Relaxed structures from a DFT study of interstitial H near the interface of monoclinic HfO2(001) on amorphous SiO2

They can include metastable forms and reference structures, such as a clean host or a free molecule. Learned potentials proposed many of the starting structures, and made any amorphous part.

A periodic cell (HHf50O178Si39, net moment 1 μB), relaxed in r2SCAN:
268
Lattice="11.4649 0 0 0.1224 11.5557 0 0 0 26.6217" pbc="T T T"
O 10.507 1.832 0.099
O 0.54 4.082 0.051
O 2.876 8.642 0.093
O 7.94 8.836 0.114
O 3.458 11.315 0.084
O 1.183 6.738 0.204
O 6.145 4.187 0.314
O 2.782 2.284 0.504
O 9.655 5.293 0.527
O 0.587 9.316 0.509
O 7.46 0.252 0.615
Hf 5.686 11.407 0.687
O 5.415 7.073 0.754
Hf 3.484 6.769 0.968
Hf 10.001 9.018 0.978
Hf 0.788 2.232 1.22
Hf 7.769 4.485 1.241
Hf 9.133 0.785 1.395
Hf 4.733 3.179 1.383
Hf 0.129 5.581 1.584
Hf 2.416 10.1 1.552
O 3.546 4.849 1.705
Hf 6.83 8.007 1.69
O 1.197 0.313 1.77
O 8.326 2.681 1.796
O 5.864 9.743 1.894
O 10.635 7.353 1.998
H 5.28 5.978 2.287
O 5.474 1.431 2.36
O 7.761 6.169 2.443
O 10.143 10.688 2.395
O 0.909 3.773 2.545
O 3.307 8.356 2.574
O 10.822 1.745 2.739
O 8.623 8.678 2.719
O 6.321 3.981 2.825
O 1.701 6.281 2.8
O 3.857 10.971 2.779
O 3.557 2.856 3.235
O 10.334 5.119 3.232
O 8.158 0.558 3.278
O 1.255 9.736 3.271
O 5.984 7.66 3.564
Hf 0.218 0.003 3.654
Hf 7.154 2.282 3.695
Hf 2.61 4.608 3.699
Hf 9.492 6.973 3.712
Hf 4.846 9.365 3.76
Hf 3.978 1.054 4.033
Hf 1.779 7.935 4.133
Hf 8.674 10.306 4.1
Hf 10.86 3.351 4.157
Hf 6.298 5.69 4.15
O 1.94 0.793 4.406
O 8.859 3.037 4.505
O 4.307 5.388 4.477
O 6.658 10.084 4.451
O 11.229 7.561 4.559
O 5.869 1.321 5.039
O 10.556 10.554 5.047
O 1.313 3.636 5.099
O 8.224 5.93 5.107
O 3.655 8.251 5.162
O 11.154 1.472 5.339
O 6.601 3.785 5.387
O 2.056 6.083 5.412
O 8.949 8.392 5.37
O 4.374 10.732 5.354
O 3.598 2.046 5.909
O 1.366 8.972 5.922
O 8.289 11.304 5.933
O 10.5 4.384 5.96
O 5.951 6.578 6.056
Hf 1.596 1.738 6.289
Hf 8.476 4.063 6.345
Hf 10.851 8.622 6.342
Hf 6.287 10.969 6.303
Hf 3.925 6.357 6.381
Hf 9.911 0.422 6.714
Hf 5.321 2.754 6.718
Hf 3.111 9.654 6.748
Hf 0.773 5.066 6.789
Hf 7.694 7.343 6.778
O 2.139 11.446 7.04
O 8.972 2.242 7.131
O 4.361 4.532 7.139
O 6.709 9.121 7.089
O 11.317 6.859 7.233
O 10.884 10.277 7.645
O 6.215 1.053 7.66
O 1.654 3.354 7.711
O 8.578 5.655 7.768
O 4.006 7.955 7.77
O 4.784 10.522 7.936
O 0.104 1.292 7.952
O 7.017 3.631 7.997
O 2.445 5.92 8.043
O 9.351 8.196 8.029
O 8.832 0.086 8.524
O 4.282 2.433 8.546
O 2.009 9.3 8.51
O 11.155 4.71 8.626
O 6.67 7.035 8.684
Hf 7.915 1.877 8.905
Hf 5.669 8.807 8.943
Hf 1.09 11.114 8.88
Hf 3.323 4.209 8.979
Hf 10.23 6.519 9.069
Hf 4.707 0.599 9.288
Hf 0.163 2.896 9.374
Hf 7.102 5.208 9.438
Hf 9.384 9.832 9.355
Hf 2.497 7.556 9.457
O 2.709 0.251 9.669
O 7.394 9.54 9.719
O 9.64 2.441 9.871
O 5.096 4.893 9.862
O 0.53 7.105 9.92
O 11.264 10.125 10.205
O 6.595 0.838 10.254
O 2.027 3.173 10.305
O 8.966 5.384 10.407
O 4.434 7.732 10.395
O 0.462 0.991 10.546
O 7.334 3.294 10.538
O 5.139 10.23 10.514
O 2.831 5.601 10.641
O 9.69 7.921 10.726
O 4.321 1.614 11.077
O 2.115 8.842 11.111
O 8.971 10.954 11.137
O 11.256 3.868 11.264
Hf 2.315 1.206 11.532
O 6.716 6.112 11.524
Hf 9.217 3.625 11.595
Hf 4.711 5.918 11.636
Hf 7.062 10.457 11.602
Hf 0.118 8.252 11.71
Hf 6.135 2.192 11.797
Hf 10.754 11.534 11.832
Hf 3.859 9.464 11.904
Hf 1.558 4.588 12.037
Hf 8.417 7.025 12.373
O 7.528 8.754 12.366
O 3.032 11.143 12.359
O 5.008 3.848 12.494
O 1.467 6.879 12.573
O 11.005 9.834 12.713
O 9.643 1.655 12.798
O 2.539 2.884 12.849
O 7.213 0.664 12.881
O 4.011 7.713 13.011
O 0.702 0.661 13.143
O 7.61 3.071 13.053
O 9.359 4.932 13.099
O 5.465 10.498 13.089
O 10.489 7.069 13.168
O 3.289 5.393 13.279
Si 3.997 3.09 13.547
O 4.777 1.584 13.615
Si 8.253 1.702 13.65
Si 2.717 6.885 13.596
O 0.484 4.781 13.665
Si 10.594 5.585 13.942
Si 5.035 0.034 14.246
O 1.601 9.826 14.265
O 8.082 6.93 14.355
Si 0.84 11.296 14.463
O 3.877 3.509 15.058
O 2.293 7.404 15.075
O 3.935 11.005 15.089
O 10.793 11.044 15.051
O 8.206 1.672 15.274
O 6.143 0.236 15.394
O 10.413 5.4 15.544
Si 1.594 8.797 15.534
O 8.941 9.142 15.526
O 1.537 0.421 15.708
Si 8.226 7.683 15.756
O 11.503 8.643 15.926
Si 10.338 9.789 15.986
Si 6.892 1.382 16.235
Si 2.904 11.116 16.312
O 5.998 2.737 16.424
O 6.764 7.857 16.401
Si 4.606 3.583 16.485
O 2.417 9.6 16.695
O 4.784 5.162 16.765
O 9.045 6.938 16.975
Si 10.262 5.883 17.076
O 3.535 2.975 17.521
O 10.225 10.332 17.488
O 3.428 0.32 17.571
O 0.165 6.593 17.573
O 4.572 7.715 17.648
O 7.208 0.786 17.704
Si 6.084 8.322 17.774
Si 4.209 6.151 17.918
O 6.321 9.909 17.858
O 2.63 5.986 18.108
O 10.015 4.718 18.222
Si 3.085 1.692 18.374
O 1.508 1.703 18.691
Si 7.034 11.083 18.713
Si 1.22 6.378 18.77
Si 10.066 10.584 19.061
O 6.659 7.702 19.175
O 4.985 5.666 19.251
O 10.744 0.373 19.446
O 8.47 10.684 19.372
O 1.372 7.728 19.629
O 3.983 1.738 19.7
Si 10.718 4.396 19.682
O 0.666 5.191 19.718
Si 0.385 1.474 19.843
O 10.763 9.376 19.895
O 5.947 11.381 19.87
O 11.018 2.843 19.968
Si 6.151 6.44 20.049
O 7.395 5.463 20.32
O 1.823 10.149 20.448
Si 0.745 8.927 20.484
Si 4.827 0.79 20.69
O 9.809 4.873 20.938
O 1.184 1.022 21.203
O 5.851 1.715 21.516
O 5.476 6.829 21.483
O 3.682 0.004 21.565
Si 8.339 5.022 21.556
Si 2.197 11.257 21.587
O 5.226 4.197 21.977
O 0.561 8.487 22.039
O 7.758 3.601 22.146
Si 6.256 3.007 22.372
Si 5.04 5.702 22.562
O 8.304 6.196 22.699
O 1.711 10.622 23.022
O 3.549 5.836 23.107
Si 0.748 9.337 23.402
O 6.071 2.486 23.904
O 6.008 5.818 23.855
O 10.772 9.804 23.944
Si 7.396 6.598 23.999
O 10.127 0.696 24.325
O 7.11 8.16 24.263
O 11.25 2.977 24.411
O 1.712 4.686 24.359
O 8.276 10.405 24.497
O 3.545 1.424 24.584
Si 3.223 5.18 24.563
O 1.34 8.409 24.587
O 10.71 5.493 24.754
Si 9.805 10.759 24.798
Si 4.815 2.433 24.899
O 4.141 3.889 24.93
Si 0.337 4.354 25.062
Si 11.101 1.6 25.197
O 8.144 6.018 25.321
Si 7.27 9.409 25.299
O 1.133 1.046 25.65
O 3.459 6.224 25.716
O 5.939 10.195 25.72
Si 9.691 6.211 25.777
Si 2.764 1.08 25.968
O 10.146 7.721 26
Si 1.377 8.225 26.187
O 5.231 1.837 26.37
O 9.976 10.761 26.416

A periodic cell (HHf50O178Si39, charge +1), relaxed in r2SCAN:
268
Lattice="11.4649 0 0 0.1224 11.5557 0 0 0 26.6217" pbc="T T T"
O 0.52 4.074 0.041
O 10.468 1.835 0.083
O 2.887 8.645 0.089
O 7.934 8.845 0.115
O 3.438 11.315 0.092
O 1.193 6.73 0.197
O 6.118 4.16 0.296
O 2.772 2.284 0.537
O 9.638 5.298 0.539
O 0.59 9.306 0.505
O 7.437 0.254 0.619
O 5.494 6.985 0.748
Hf 5.665 11.405 0.67
Hf 3.573 6.773 0.875
Hf 9.995 9.021 0.963
Hf 0.755 2.213 1.197
Hf 7.741 4.491 1.213
Hf 9.113 0.782 1.385
Hf 4.697 3.206 1.379
Hf 0.128 5.587 1.56
Hf 2.404 10.091 1.55
O 3.553 4.905 1.714
Hf 6.83 7.997 1.679
O 1.174 0.299 1.765
O 8.291 2.691 1.785
O 5.843 9.72 1.885
O 10.646 7.364 1.999
O 5.45 1.457 2.366
O 10.127 10.692 2.397
O 0.918 3.761 2.531
O 7.777 6.157 2.48
O 3.301 8.31 2.577
O 10.801 1.751 2.726
O 8.619 8.666 2.721
O 6.301 4.042 2.814
O 3.851 10.96 2.782
O 1.625 6.266 2.852
O 10.343 5.117 3.234
O 8.136 0.56 3.277
O 3.597 2.918 3.295
O 1.255 9.734 3.279
O 5.888 7.556 3.499
Hf 0.204 0.006 3.65
Hf 7.128 2.283 3.664
Hf 2.505 4.582 3.676
Hf 9.533 6.984 3.705
Hf 4.844 9.362 3.747
H 4.285 6.492 3.834
Hf 3.97 1.057 4.037
Hf 1.763 7.941 4.135
Hf 8.672 10.301 4.099
Hf 10.821 3.344 4.155
Hf 6.479 5.662 4.169
O 4.315 5.621 4.28
O 1.931 0.813 4.384
O 8.826 3.05 4.501
O 6.656 10.028 4.451
O 11.243 7.549 4.581
O 5.87 1.327 5.036
O 10.555 10.541 5.045
O 1.28 3.623 5.09
O 8.278 5.93 5.129
O 3.663 8.236 5.165
O 11.136 1.46 5.328
O 4.374 10.731 5.343
O 6.579 3.82 5.371
O 2.116 6.031 5.418
O 8.955 8.388 5.374
O 3.591 2.016 5.92
O 1.373 8.951 5.934
O 8.281 11.293 5.925
O 10.494 4.36 5.977
O 5.97 6.559 6.038
Hf 1.581 1.732 6.288
Hf 6.282 10.957 6.304
Hf 8.48 4.043 6.375
Hf 3.932 6.401 6.443
Hf 10.848 8.618 6.36
Hf 9.904 0.407 6.718
Hf 5.319 2.743 6.717
Hf 0.77 5.06 6.798
Hf 7.701 7.35 6.809
Hf 3.107 9.665 6.755
O 2.122 11.437 7.024
O 8.963 2.225 7.127
O 4.331 4.526 7.053
O 6.711 9.119 7.099
O 11.323 6.852 7.239
O 10.886 10.27 7.649
O 6.212 1.039 7.657
O 1.655 3.352 7.699
O 8.575 5.644 7.779
O 4.012 7.961 7.783
O 0.1 1.29 7.945
O 4.781 10.517 7.934
O 7.009 3.62 7.989
O 9.354 8.188 8.037
O 2.457 5.927 8.052
O 8.83 0.077 8.525
O 4.297 2.448 8.537
O 2.02 9.305 8.52
O 11.166 4.71 8.629
O 6.667 7.036 8.685
Hf 7.911 1.866 8.916
Hf 1.087 11.115 8.888
Hf 3.319 4.207 8.979
Hf 5.674 8.816 8.965
Hf 10.234 6.513 9.088
Hf 4.705 0.602 9.292
Hf 0.161 2.891 9.381
Hf 9.388 9.827 9.375
Hf 7.103 5.205 9.451
Hf 2.492 7.562 9.49
O 2.706 0.27 9.651
O 7.397 9.539 9.727
O 5.089 4.903 9.839
O 9.636 2.442 9.862
O 0.532 7.097 9.935
O 11.27 10.129 10.211
O 6.595 0.837 10.256
O 2.032 3.18 10.292
O 8.974 5.379 10.409
O 4.438 7.741 10.402
O 0.461 0.993 10.547
O 7.332 3.293 10.537
O 5.138 10.238 10.519
O 2.835 5.602 10.647
O 9.694 7.921 10.731
O 4.319 1.621 11.067
O 2.117 8.835 11.128
O 8.975 10.951 11.143
O 11.258 3.855 11.266
Hf 2.316 1.21 11.534
O 6.717 6.101 11.514
Hf 9.218 3.617 11.604
Hf 4.708 5.912 11.645
Hf 7.065 10.459 11.617
Hf 0.116 8.244 11.734
Hf 6.133 2.189 11.806
Hf 10.759 11.533 11.848
Hf 3.87 9.461 11.92
Hf 1.554 4.591 12.05
O 3.03 11.14 12.338
Hf 8.413 7.02 12.389
O 7.516 8.747 12.365
O 5.008 3.852 12.49
O 1.47 6.869 12.587
O 10.999 9.828 12.718
O 9.643 1.656 12.797
O 2.541 2.886 12.843
O 7.217 0.662 12.884
O 4.019 7.693 13.008
O 0.709 0.659 13.146
O 7.61 3.067 13.053
O 9.355 4.929 13.098
O 5.463 10.503 13.095
O 10.487 7.061 13.175
O 3.289 5.381 13.29
O 4.782 1.59 13.602
Si 3.996 3.097 13.551
Si 2.723 6.877 13.612
Si 8.255 1.701 13.658
O 0.475 4.772 13.668
Si 10.586 5.576 13.955
Si 5.037 0.044 14.254
O 1.607 9.831 14.269
O 8.083 6.926 14.36
Si 0.846 11.302 14.476
O 10.796 11.048 15.049
O 3.871 3.491 15.067
O 2.304 7.412 15.082
O 3.929 11.025 15.085
O 8.212 1.673 15.279
O 6.145 0.249 15.395
Si 1.604 8.807 15.544
O 8.952 9.139 15.511
O 10.4 5.385 15.551
O 1.538 0.428 15.72
Si 8.235 7.686 15.761
O 11.514 8.653 15.936
Si 10.341 9.793 15.989
Si 6.896 1.392 16.244
Si 2.911 11.13 16.323
O 6.008 2.751 16.418
O 6.772 7.861 16.4
Si 4.611 3.591 16.489
O 4.779 5.175 16.743
O 2.432 9.61 16.698
O 9.061 6.947 16.977
Si 10.267 5.88 17.086
O 3.556 2.989 17.541
O 10.211 10.334 17.488
O 3.442 0.335 17.575
O 0.186 6.575 17.559
O 7.203 0.795 17.712
O 4.585 7.72 17.657
Si 6.098 8.324 17.778
Si 4.223 6.153 17.916
O 6.336 9.911 17.858
O 2.647 5.987 18.128
O 10.011 4.729 18.242
Si 3.098 1.704 18.389
O 1.52 1.713 18.699
Si 7.036 11.088 18.72
Si 1.228 6.377 18.771
Si 10.067 10.594 19.063
O 5.023 5.65 19.229
O 6.684 7.698 19.172
O 10.755 0.38 19.435
O 8.473 10.701 19.382
O 1.365 7.734 19.62
O 3.99 1.74 19.718
Si 10.724 4.401 19.697
O 0.671 5.198 19.727
Si 0.393 1.48 19.844
O 10.761 9.385 19.898
O 5.941 11.372 19.873
O 11.024 2.847 19.974
Si 6.175 6.432 20.038
O 7.417 5.459 20.333
Si 0.742 8.93 20.481
O 1.824 10.148 20.455
Si 4.829 0.78 20.701
O 9.825 4.87 20.965
O 1.184 1.022 21.208
O 5.863 1.689 21.537
O 5.483 6.819 21.466
O 3.681 0 21.578
Si 8.35 5.01 21.573
Si 2.196 11.257 21.591
O 5.242 4.181 21.959
O 0.557 8.485 22.037
O 7.768 3.587 22.162
Si 6.265 2.993 22.372
Si 5.038 5.686 22.53
O 8.299 6.175 22.729
O 1.701 10.624 23.029
O 3.534 5.793 23.05
Si 0.747 9.332 23.397
O 5.976 5.816 23.849
O 6.056 2.495 23.915
Si 7.37 6.582 24.007
O 10.77 9.785 23.96
O 10.128 0.683 24.312
O 7.098 8.148 24.273
O 11.24 2.975 24.395
O 1.684 4.713 24.354
Si 3.208 5.175 24.516
O 8.269 10.402 24.498
O 3.519 1.427 24.589
O 1.344 8.402 24.585
O 10.673 5.482 24.755
Si 9.801 10.751 24.791
Si 4.795 2.434 24.897
O 4.103 3.884 24.942
Si 0.315 4.354 25.05
Si 11.081 1.605 25.185
O 8.106 6.006 25.348
Si 7.263 9.404 25.293
O 3.472 6.255 25.637
O 1.116 1.08 25.689
O 5.93 10.19 25.72
Si 9.661 6.203 25.779
Si 2.756 1.091 25.981
O 10.127 7.71 26.008
Si 1.386 8.217 26.18
O 5.196 1.827 26.373
O 9.965 10.765 26.416

A periodic cell (HHf50O178Si39, charge +1), relaxed in r2SCAN:
268
Lattice="11.4649 0 0 0.1224 11.5557 0 0 0 26.6217" pbc="T T T"
O 0.514 4.091 0.018
O 10.463 1.85 0.082
O 7.928 8.847 0.113
O 3.415 11.349 0.051
O 1.215 6.717 0.21
O 2.883 8.627 0.225
O 6.09 4.165 0.298
O 2.744 2.307 0.489
O 9.61 5.287 0.529
O 0.571 9.319 0.495
O 7.437 0.266 0.605
Hf 5.677 11.411 0.646
Hf 3.637 6.697 0.716
O 5.543 6.984 0.663
Hf 9.974 9.012 0.966
Hf 0.742 2.274 1.185
Hf 7.715 4.494 1.222
Hf 9.116 0.787 1.393
Hf 4.683 3.18 1.379
Hf 2.336 10.223 1.497
Hf 0.106 5.592 1.579
O 1.135 0.325 1.725
O 3.552 4.92 1.688
Hf 6.822 8.004 1.681
O 8.282 2.69 1.79
O 5.826 9.732 1.884
O 10.616 7.361 2.005
O 5.409 1.411 2.344
O 10.139 10.683 2.406
O 0.88 3.77 2.524
O 7.722 6.156 2.468
O 10.803 1.736 2.732
O 3.468 7.939 2.665
O 8.599 8.673 2.715
O 6.263 4.007 2.815
O 3.798 10.882 2.785
O 1.533 6.232 2.918
O 3.524 2.871 3.219
O 10.285 5.111 3.224
H 3.984 7.272 3.165
O 1.334 9.69 3.235
O 8.13 0.552 3.267
O 5.91 7.598 3.514
Hf 0.194 0.002 3.663
Hf 7.14 2.293 3.68
Hf 2.576 4.628 3.7
Hf 9.464 6.963 3.711
Hf 4.891 9.4 3.792
Hf 3.956 1.059 4.023
Hf 8.682 10.304 4.102
Hf 10.834 3.36 4.152
Hf 6.319 5.669 4.181
Hf 1.693 7.898 4.198
O 1.924 0.785 4.374
O 4.287 5.483 4.403
O 8.834 3.03 4.507
O 6.663 10.055 4.458
O 11.183 7.556 4.593
O 5.858 1.331 5.021
O 10.562 10.543 5.041
O 1.293 3.644 5.086
O 8.217 5.931 5.123
O 3.635 8.293 5.16
O 11.144 1.461 5.323
O 6.584 3.803 5.38
O 2.059 6.086 5.449
O 8.923 8.402 5.374
O 4.387 10.761 5.354
O 3.582 2.048 5.878
O 1.334 8.958 5.95
O 8.286 11.307 5.92
O 10.486 4.377 5.961
O 5.946 6.582 6.052
Hf 1.58 1.743 6.285
Hf 6.285 10.978 6.324
Hf 8.466 4.06 6.364
Hf 3.921 6.37 6.396
Hf 10.811 8.62 6.381
Hf 9.899 0.428 6.729
Hf 5.306 2.755 6.715
Hf 0.757 5.063 6.808
Hf 7.684 7.347 6.802
Hf 3.098 9.664 6.756
O 2.122 11.45 7.022
O 8.965 2.243 7.135
O 4.343 4.533 7.11
O 6.7 9.129 7.093
O 11.303 6.856 7.247
O 6.206 1.055 7.654
O 1.643 3.348 7.701
O 10.868 10.28 7.652
O 8.568 5.652 7.777
O 3.998 7.959 7.767
O 0.092 1.293 7.947
O 4.772 10.525 7.934
O 7.003 3.628 7.994
O 9.338 8.196 8.037
O 2.441 5.917 8.057
O 8.815 0.087 8.523
O 4.268 2.433 8.525
O 2.009 9.308 8.515
O 11.149 4.709 8.631
O 6.659 7.039 8.685
Hf 7.905 1.882 8.92
Hf 1.081 11.118 8.888
Hf 3.317 4.212 8.987
Hf 5.657 8.813 8.957
Hf 10.223 6.518 9.092
Hf 4.694 0.605 9.295
Hf 0.154 2.894 9.386
Hf 9.375 9.836 9.376
Hf 7.093 5.21 9.455
Hf 2.49 7.557 9.474
O 2.698 0.263 9.66
O 7.384 9.542 9.723
O 9.631 2.442 9.871
O 5.087 4.891 9.858
O 0.526 7.098 9.934
O 11.262 10.133 10.209
O 6.586 0.843 10.254
O 2.022 3.181 10.298
O 8.964 5.386 10.416
O 4.429 7.738 10.395
O 0.454 0.995 10.549
O 7.328 3.297 10.542
O 5.129 10.237 10.518
O 2.831 5.606 10.652
O 9.687 7.928 10.728
O 4.311 1.628 11.067
O 2.111 8.837 11.12
O 8.966 10.954 11.143
O 11.252 3.862 11.268
Hf 2.307 1.211 11.538
O 6.71 6.107 11.519
Hf 9.213 3.621 11.61
Hf 7.056 10.458 11.614
Hf 4.704 5.913 11.652
Hf 0.117 8.247 11.73
Hf 6.127 2.192 11.807
Hf 10.753 11.534 11.848
Hf 3.859 9.462 11.916
Hf 1.551 4.593 12.051
O 3.028 11.143 12.345
Hf 8.414 7.023 12.384
O 7.517 8.749 12.365
O 5.003 3.851 12.5
O 1.469 6.877 12.593
O 10.996 9.83 12.72
O 9.638 1.656 12.799
O 2.535 2.886 12.846
O 7.211 0.664 12.883
O 4.018 7.695 13.005
O 0.703 0.659 13.148
O 7.604 3.068 13.055
O 9.355 4.925 13.11
O 5.46 10.5 13.094
O 10.487 7.059 13.164
O 3.286 5.383 13.296
O 4.775 1.584 13.601
Si 3.989 3.09 13.555
Si 2.723 6.88 13.613
Si 8.25 1.701 13.658
O 0.476 4.774 13.671
Si 10.588 5.58 13.957
Si 5.036 0.04 14.254
O 1.61 9.833 14.271
O 8.101 6.93 14.359
Si 0.849 11.304 14.479
O 3.857 3.474 15.072
O 2.317 7.416 15.087
O 3.934 11.015 15.091
O 10.805 11.045 15.066
O 8.21 1.675 15.279
O 6.143 0.253 15.396
Si 1.61 8.808 15.545
O 8.958 9.143 15.529
O 10.42 5.403 15.558
O 1.547 0.436 15.716
Si 8.245 7.685 15.762
O 11.518 8.64 15.927
Si 10.354 9.786 16.001
Si 6.895 1.395 16.243
Si 2.914 11.133 16.324
O 6.007 2.756 16.418
O 6.774 7.855 16.384
Si 4.609 3.594 16.486
O 4.765 5.183 16.716
O 2.426 9.617 16.704
O 9.062 6.945 16.984
Si 10.279 5.888 17.095
O 10.249 10.31 17.509
O 3.45 0.341 17.573
O 3.566 2.998 17.556
O 0.188 6.592 17.584
O 7.209 0.798 17.711
O 4.597 7.727 17.657
Si 6.114 8.323 17.765
O 6.361 9.907 17.848
Si 4.231 6.159 17.902
O 2.657 6.008 18.137
O 10.03 4.727 18.244
Si 3.115 1.706 18.396
O 1.539 1.715 18.715
Si 7.054 11.085 18.715
Si 1.238 6.383 18.788
O 6.715 7.687 19.148
Si 10.088 10.586 19.079
O 5.053 5.636 19.195
O 10.777 0.373 19.447
O 8.491 10.703 19.379
O 4.017 1.734 19.721
Si 10.743 4.397 19.698
O 0.694 5.184 19.728
O 1.367 7.726 19.66
Si 0.409 1.478 19.856
O 10.771 9.387 19.94
O 5.955 11.355 19.868
O 11.034 2.842 19.984
Si 6.205 6.417 20.004
O 7.441 5.44 20.309
Si 0.753 8.928 20.519
O 1.838 10.143 20.48
Si 4.852 0.768 20.7
O 9.848 4.877 20.966
O 1.202 1.024 21.222
O 5.502 6.808 21.427
O 5.898 1.663 21.538
Si 8.366 5.003 21.56
Si 2.216 11.26 21.606
O 3.825 11.553 21.583
O 5.286 4.162 21.912
O 0.585 8.492 22.082
O 7.801 3.573 22.151
Si 6.299 2.978 22.356
Si 5.048 5.664 22.472
O 8.285 6.169 22.712
O 3.517 5.726 22.93
O 1.734 10.637 23.053
Si 0.786 9.347 23.437
O 5.949 5.821 23.816
O 6.069 2.508 23.906
Si 7.351 6.575 23.987
O 10.812 9.796 24.008
O 10.096 0.688 24.317
O 1.657 4.692 24.3
O 7.084 8.139 24.263
O 11.192 2.989 24.386
Si 3.183 5.153 24.408
O 3.518 1.447 24.549
O 8.284 10.374 24.49
O 1.407 8.436 24.632
O 10.665 5.503 24.745
Si 9.804 10.75 24.807
Si 4.797 2.448 24.873
O 4.093 3.897 24.896
Si 0.293 4.363 25.027
Si 11.055 1.616 25.176
O 8.09 6 25.325
Si 7.261 9.392 25.283
O 3.452 6.295 25.473
O 1.099 1.085 25.634
O 5.93 10.187 25.701
Si 9.639 6.198 25.775
Si 2.732 1.123 25.929
O 10.115 7.702 26.015
Si 1.395 8.213 26.225
O 5.183 1.835 26.351
O 9.953 10.775 26.433
